Relaxed surfaces of Cu2Al2SeTe3 (Pmn21)

Miller indices refer to the conventional cell with roughly a = 8.2 Å, b = 7.2 Å, c = 6.9 Å. A slab's termination, or an adsorbate's site, needn't be the most stable one. Unless it was free, the lattice is the bulk crystal's, which may come from another functional.

A (010) slab (8 Al, 8 Cu, 4 Se and 12 Te atoms), relaxed in r2SCAN+rVV10:
32
Lattice="6.8825 0 0 0 8.2183 0 0 0 26.5431" pbc="T T F"
Te 0.832 0 6.976
Se 0.815 4.109 7.173
Cu 3.154 0 7.834
Cu 3.005 4.109 7.934
Al 0.172 2.131 8.402
Te 4.386 2.079 8.419
Al 0.172 6.088 8.402
Te 4.386 6.14 8.419
Al 3.537 1.973 10.894
Te 0.91 2.062 10.909
Te 0.91 6.157 10.909
Al 3.537 6.245 10.894
Cu 6.738 0 11.97
Se 4.337 0 12.081
Cu 0.039 4.109 12.174
Te 4.366 4.109 12.224
Te 0.924 0 14.319
Cu 3.48 0 14.369
Se 0.896 4.109 14.462
Cu 3.296 4.109 14.573
Te 4.351 2.047 15.634
Al 0.096 2.136 15.649
Al 0.096 6.082 15.649
Te 4.351 6.171 15.634
Te 0.945 2.03 18.124
Al 3.613 1.979 18.141
Te 0.945 6.188 18.124
Al 3.613 6.24 18.141
Cu 6.447 0 18.609
Cu 6.595 4.109 18.709
Se 4.256 0 19.37
Te 4.273 4.109 19.567
